Relaxed structures from a DFT study of SiBr3CH3 adsorbed on Si-terminated tetragonal WSi2(112)

They can include metastable forms and reference structures, such as a clean host or a free molecule. Learned potentials proposed many of the starting structures, and made any amorphous part.

A slab (Br3CH3Si61W24), relaxed in rev-vdW-DF2 with the first 48 atoms held:
92
Lattice="12.8777 0 0 -3.2607 9.6582 0 0 0 27.5" pbc="T T F"
Si 3.079 3.092 6
Si 9.518 3.092 6
Si -0.154 6.311 6
Si 6.285 6.311 6
Si 3.051 9.531 6
Si 9.49 9.531 6
Si 5.51 2.3 6.67
Si 11.949 2.3 6.67
Si 2.276 5.519 6.67
Si 8.715 5.519 6.67
Si -0.957 8.739 6.67
Si 5.482 8.739 6.67
W 1.479 1.485 7.322
W 7.918 1.485 7.322
W 4.685 4.705 7.322
W 11.124 4.705 7.322
W 1.451 7.924 7.322
W 7.89 7.924 7.322
Si 3.887 0.671 7.973
Si 10.326 0.671 7.973
Si 0.654 3.89 7.973
Si 7.093 3.89 7.973
Si 3.86 7.109 7.973
Si 10.299 7.109 7.973
Si 3.085 3.098 8.643
Si 9.524 3.098 8.643
Si -0.148 6.317 8.643
Si 6.29 6.317 8.643
Si 3.057 9.537 8.643
Si 9.496 9.537 8.643
W 5.493 2.283 9.294
W 11.932 2.283 9.294
W 2.26 5.503 9.294
W 8.699 5.503 9.294
W -0.973 8.722 9.294
W 5.465 8.722 9.294
Si 1.462 1.468 9.946
Si 7.901 1.468 9.946
Si 4.668 4.688 9.946
Si 11.107 4.688 9.946
Si 1.435 7.907 9.946
Si 7.874 7.907 9.946
Si 3.893 0.676 10.616
Si 10.332 0.676 10.616
Si 0.66 3.896 10.616
Si 7.099 3.896 10.616
Si 3.866 7.115 10.616
Si 10.304 7.115 10.616
W 3.077 3.088 11.272
W 9.515 3.09 11.271
W -0.158 6.309 11.272
W 6.284 6.308 11.278
W 3.048 9.529 11.274
W 9.488 9.527 11.271
Si 5.505 2.297 11.886
Si 11.944 2.301 11.88
Si 2.266 5.52 11.871
Si 8.712 5.514 11.883
Si -0.962 8.737 11.883
Si 5.473 8.744 11.857
Si 7.887 7.892 12.746
Si 1.464 1.452 12.762
Si 7.903 1.457 12.765
Si 4.674 4.672 12.754
Si 11.11 4.673 12.763
Si 1.435 7.893 12.763
W 3.917 0.703 13.181
W 10.358 0.704 13.177
W 0.683 3.921 13.178
W 7.124 3.922 13.18
W 3.89 7.144 13.17
W 10.327 7.143 13.18
Si 3.089 3.039 13.889
Si 9.528 3.048 13.889
Si -0.147 6.269 13.889
Si 6.289 6.254 13.898
Si 3.06 9.486 13.891
Si 9.498 9.487 13.889
Si 5.716 8.623 14.33
Si -0.721 2.208 14.386
Si 5.722 2.204 14.4
Si 2.509 5.408 14.353
Si 8.918 5.43 14.391
Si -0.757 8.652 14.394
H 2.429 7.621 16.509
Br 4.859 5.107 17.272
Br 5.58 8.638 17.529
C 2.438 7.47 17.6
H 1.734 6.665 17.857
H 2.122 8.399 18.098
Si 4.147 7.024 18.159
Br 4.24 6.861 20.372

A slab (Br3CH3Si61W24), relaxed in rev-vdW-DF2 with the first 48 atoms held:
92
Lattice="12.8777 0 0 -3.2607 9.6582 0 0 0 27.5" pbc="T T F"
Si 3.079 3.092 6
Si 9.518 3.092 6
Si -0.154 6.311 6
Si 6.285 6.311 6
Si 3.051 9.531 6
Si 9.49 9.531 6
Si 5.51 2.3 6.67
Si 11.949 2.3 6.67
Si 2.276 5.519 6.67
Si 8.715 5.519 6.67
Si -0.957 8.739 6.67
Si 5.482 8.739 6.67
W 1.479 1.485 7.322
W 7.918 1.485 7.322
W 4.685 4.705 7.322
W 11.124 4.705 7.322
W 1.451 7.924 7.322
W 7.89 7.924 7.322
Si 3.887 0.671 7.973
Si 10.326 0.671 7.973
Si 0.654 3.89 7.973
Si 7.093 3.89 7.973
Si 3.86 7.109 7.973
Si 10.299 7.109 7.973
Si 3.085 3.098 8.643
Si 9.524 3.098 8.643
Si -0.148 6.317 8.643
Si 6.29 6.317 8.643
Si 3.057 9.537 8.643
Si 9.496 9.537 8.643
W 5.493 2.283 9.294
W 11.932 2.283 9.294
W 2.26 5.503 9.294
W 8.699 5.503 9.294
W -0.973 8.722 9.294
W 5.465 8.722 9.294
Si 1.462 1.468 9.946
Si 7.901 1.468 9.946
Si 4.668 4.688 9.946
Si 11.107 4.688 9.946
Si 1.435 7.907 9.946
Si 7.874 7.907 9.946
Si 3.893 0.676 10.616
Si 10.332 0.676 10.616
Si 0.66 3.896 10.616
Si 7.099 3.896 10.616
Si 3.866 7.115 10.616
Si 10.304 7.115 10.616
W 3.076 3.091 11.27
W 9.516 3.089 11.27
W -0.155 6.308 11.275
W 6.282 6.309 11.27
W 3.05 9.527 11.27
W 9.487 9.53 11.273
Si 5.506 2.3 11.88
Si 11.943 2.299 11.884
Si 2.272 5.517 11.885
Si 8.708 5.518 11.882
Si -0.964 8.741 11.865
Si 5.477 8.737 11.884
Si 1.464 1.458 12.764
Si 7.904 1.455 12.764
Si 4.671 4.676 12.762
Si 11.108 4.674 12.761
Si 1.443 7.894 12.759
Si 7.874 7.894 12.764
W 3.919 0.706 13.167
W 10.356 0.704 13.18
W 0.685 3.923 13.181
W 7.123 3.923 13.179
W 3.89 7.143 13.18
W 10.327 7.141 13.171
Si 3.09 3.051 13.885
Si 9.527 3.053 13.886
Si -0.15 6.266 13.895
Si 6.295 6.273 13.885
Si 3.057 9.494 13.885
Si 9.498 9.486 13.891
Si -0.751 8.651 14.345
Si -0.729 2.213 14.394
Si 5.699 2.219 14.388
Si 2.474 5.435 14.395
Si 8.917 5.437 14.391
Si 5.673 8.66 14.394
Br 1.929 8.435 17.246
Br 3.159 1.783 17.574
Br -1.654 8.172 17.616
Si 0.152 9.334 18.242
C 0.338 9.263 20.087
H 4.489 0.174 20.391
H 0.451 8.219 20.41
H 2.712 0.04 20.568

A slab (Br3CH3Si61W24), relaxed in rev-vdW-DF2 with the first 48 atoms held:
92
Lattice="12.8777 0 0 -3.2607 9.6582 0 0 0 27.5" pbc="T T F"
Si 3.079 3.092 6
Si 9.518 3.092 6
Si -0.154 6.311 6
Si 6.285 6.311 6
Si 3.051 9.531 6
Si 9.49 9.531 6
Si 5.51 2.3 6.67
Si 11.949 2.3 6.67
Si 2.276 5.519 6.67
Si 8.715 5.519 6.67
Si -0.957 8.739 6.67
Si 5.482 8.739 6.67
W 1.479 1.485 7.322
W 7.918 1.485 7.322
W 4.685 4.705 7.322
W 11.124 4.705 7.322
W 1.451 7.924 7.322
W 7.89 7.924 7.322
Si 3.887 0.671 7.973
Si 10.326 0.671 7.973
Si 0.654 3.89 7.973
Si 7.093 3.89 7.973
Si 3.86 7.109 7.973
Si 10.299 7.109 7.973
Si 3.085 3.098 8.643
Si 9.524 3.098 8.643
Si -0.148 6.317 8.643
Si 6.29 6.317 8.643
Si 3.057 9.537 8.643
Si 9.496 9.537 8.643
W 5.493 2.283 9.294
W 11.932 2.283 9.294
W 2.26 5.503 9.294
W 8.699 5.503 9.294
W -0.973 8.722 9.294
W 5.465 8.722 9.294
Si 1.462 1.468 9.946
Si 7.901 1.468 9.946
Si 4.668 4.688 9.946
Si 11.107 4.688 9.946
Si 1.435 7.907 9.946
Si 7.874 7.907 9.946
Si 3.893 0.676 10.616
Si 10.332 0.676 10.616
Si 0.66 3.896 10.616
Si 7.099 3.896 10.616
Si 3.866 7.115 10.616
Si 10.304 7.115 10.616
W 3.076 3.088 11.271
W 9.515 3.091 11.274
W -0.157 6.309 11.271
W 6.283 6.307 11.272
W 3.048 9.528 11.272
W 9.49 9.527 11.278
Si 5.505 2.298 11.883
Si 11.94 2.305 11.857
Si 2.272 5.52 11.88
Si 8.71 5.517 11.886
Si -0.96 8.734 11.883
Si 5.472 8.739 11.872
Si 1.475 1.453 12.746
Si 7.902 1.454 12.763
Si 4.67 4.671 12.762
Si 11.109 4.676 12.765
Si 1.438 7.893 12.763
Si 7.88 7.891 12.754
W 3.916 0.704 13.18
W 10.356 0.706 13.17
W 0.686 3.923 13.177
W 7.123 3.922 13.181
W 3.889 7.141 13.178
W 10.33 7.141 13.18
Si 3.087 3.048 13.889
Si 9.526 3.047 13.891
Si -0.144 6.267 13.889
Si 6.295 6.259 13.889
Si 3.059 9.488 13.889
Si 9.495 9.474 13.898
Si -0.695 2.184 14.33
Si 5.709 2.213 14.393
Si 2.484 5.427 14.386
Si 8.928 5.423 14.399
Si -0.754 8.649 14.391
Si 5.715 8.627 14.353
H 8.907 1.17 16.528
Br 8.077 8.314 17.27
Br 12.068 2.184 17.527
C 8.924 1.022 17.619
H 8.22 0.219 17.883
H 8.615 1.952 18.117
Si 10.637 0.572 18.165
Br 10.745 0.405 20.378

A slab (Br3CH3Si61W24), relaxed in rev-vdW-DF2 with the first 48 atoms held:
92
Lattice="12.8777 0 0 -3.2607 9.6582 0 0 0 27.5" pbc="T T F"
Si 3.079 3.092 6
Si 9.518 3.092 6
Si -0.154 6.311 6
Si 6.285 6.311 6
Si 3.051 9.531 6
Si 9.49 9.531 6
Si 5.51 2.3 6.67
Si 11.949 2.3 6.67
Si 2.276 5.519 6.67
Si 8.715 5.519 6.67
Si -0.957 8.739 6.67
Si 5.482 8.739 6.67
W 1.479 1.485 7.322
W 7.918 1.485 7.322
W 4.685 4.705 7.322
W 11.124 4.705 7.322
W 1.451 7.924 7.322
W 7.89 7.924 7.322
Si 3.887 0.671 7.973
Si 10.326 0.671 7.973
Si 0.654 3.89 7.973
Si 7.093 3.89 7.973
Si 3.86 7.109 7.973
Si 10.299 7.109 7.973
Si 3.085 3.098 8.643
Si 9.524 3.098 8.643
Si -0.148 6.317 8.643
Si 6.29 6.317 8.643
Si 3.057 9.537 8.643
Si 9.496 9.537 8.643
W 5.493 2.283 9.294
W 11.932 2.283 9.294
W 2.26 5.503 9.294
W 8.699 5.503 9.294
W -0.973 8.722 9.294
W 5.465 8.722 9.294
Si 1.462 1.468 9.946
Si 7.901 1.468 9.946
Si 4.668 4.688 9.946
Si 11.107 4.688 9.946
Si 1.435 7.907 9.946
Si 7.874 7.907 9.946
Si 3.893 0.676 10.616
Si 10.332 0.676 10.616
Si 0.66 3.896 10.616
Si 7.099 3.896 10.616
Si 3.866 7.115 10.616
Si 10.304 7.115 10.616
W 3.077 3.089 11.27
W 9.515 3.091 11.27
W -0.157 6.309 11.27
W 6.284 6.308 11.275
W 3.048 9.53 11.273
W 9.489 9.527 11.27
Si 5.504 2.299 11.884
Si 11.945 2.3 11.88
Si 2.27 5.518 11.882
Si 8.711 5.517 11.885
Si -0.962 8.737 11.884
Si 5.475 8.741 11.865
Si 1.465 1.455 12.764
Si 7.902 1.458 12.764
Si 4.67 4.674 12.761
Si 11.11 4.676 12.762
Si 1.436 7.894 12.763
Si 7.882 7.894 12.759
W 3.917 0.704 13.18
W 10.357 0.707 13.167
W 0.684 3.922 13.179
W 7.124 3.923 13.181
W 3.888 7.141 13.171
W 10.329 7.143 13.18
Si 3.088 3.053 13.886
Si 9.529 3.051 13.885
Si -0.144 6.273 13.885
Si 6.289 6.266 13.895
Si 3.059 9.486 13.891
Si 9.496 9.494 13.885
Si 5.687 8.652 14.345
Si -0.741 2.22 14.388
Si 5.71 2.213 14.394
Si 2.478 5.437 14.391
Si 8.912 5.435 14.396
Si -0.765 8.659 14.394
Br 8.357 8.45 17.253
Br 9.561 1.782 17.566
Br 4.775 8.159 17.611
Si 6.569 9.337 18.24
C 6.75 9.271 20.086
H 10.894 0.191 20.392
H 6.871 8.229 20.411
H 9.117 0.04 20.563

A slab (Br3CH3Si61W24), relaxed in rev-vdW-DF2 with the first 48 atoms held:
92
Lattice="12.8777 0 0 -3.2607 9.6582 0 0 0 27.5" pbc="T T F"
Si 3.079 3.092 6
Si 9.518 3.092 6
Si -0.154 6.311 6
Si 6.285 6.311 6
Si 3.051 9.531 6
Si 9.49 9.531 6
Si 5.51 2.3 6.67
Si 11.949 2.3 6.67
Si 2.276 5.519 6.67
Si 8.715 5.519 6.67
Si -0.957 8.739 6.67
Si 5.482 8.739 6.67
W 1.479 1.485 7.322
W 7.918 1.485 7.322
W 4.685 4.705 7.322
W 11.124 4.705 7.322
W 1.451 7.924 7.322
W 7.89 7.924 7.322
Si 3.887 0.671 7.973
Si 10.326 0.671 7.973
Si 0.654 3.89 7.973
Si 7.093 3.89 7.973
Si 3.86 7.109 7.973
Si 10.299 7.109 7.973
Si 3.085 3.098 8.643
Si 9.524 3.098 8.643
Si -0.148 6.317 8.643
Si 6.29 6.317 8.643
Si 3.057 9.537 8.643
Si 9.496 9.537 8.643
W 5.493 2.283 9.294
W 11.932 2.283 9.294
W 2.26 5.503 9.294
W 8.699 5.503 9.294
W -0.973 8.722 9.294
W 5.465 8.722 9.294
Si 1.462 1.468 9.946
Si 7.901 1.468 9.946
Si 4.668 4.688 9.946
Si 11.107 4.688 9.946
Si 1.435 7.907 9.946
Si 7.874 7.907 9.946
Si 3.893 0.676 10.616
Si 10.332 0.676 10.616
Si 0.66 3.896 10.616
Si 7.099 3.896 10.616
Si 3.866 7.115 10.616
Si 10.304 7.115 10.616
W 3.075 3.091 11.274
W 9.515 3.088 11.271
W -0.156 6.307 11.272
W 6.282 6.309 11.271
W 3.051 9.527 11.278
W 9.487 9.528 11.272
Si 5.501 2.306 11.857
Si 11.944 2.298 11.883
Si 2.272 5.517 11.886
Si 8.711 5.52 11.88
Si -0.967 8.739 11.871
Si 5.479 8.734 11.883
Si 7.914 1.453 12.746
Si 1.463 1.454 12.763
Si 4.67 4.676 12.765
Si 11.109 4.671 12.761
Si 1.441 7.891 12.754
Si 7.876 7.893 12.763
W 3.917 0.706 13.17
W 10.355 0.704 13.18
W 0.684 3.922 13.181
W 7.125 3.923 13.177
W 3.891 7.141 13.18
W 10.328 7.141 13.178
Si 3.087 3.047 13.891
Si 9.526 3.048 13.889
Si -0.144 6.259 13.889
Si 6.294 6.268 13.889
Si 3.056 9.474 13.898
Si 9.498 9.488 13.889
Si 5.743 2.184 14.33
Si -0.729 2.213 14.393
Si 2.489 5.423 14.4
Si 8.924 5.426 14.385
Si -0.724 8.627 14.352
Si 5.685 8.649 14.391
H 2.441 1.186 16.512
Br 1.608 8.331 17.279
Br 5.596 2.203 17.527
C 2.452 1.041 17.603
H 1.746 0.239 17.866
H 2.139 1.973 18.097
Si 4.161 0.593 18.162
Br 4.255 0.435 20.376
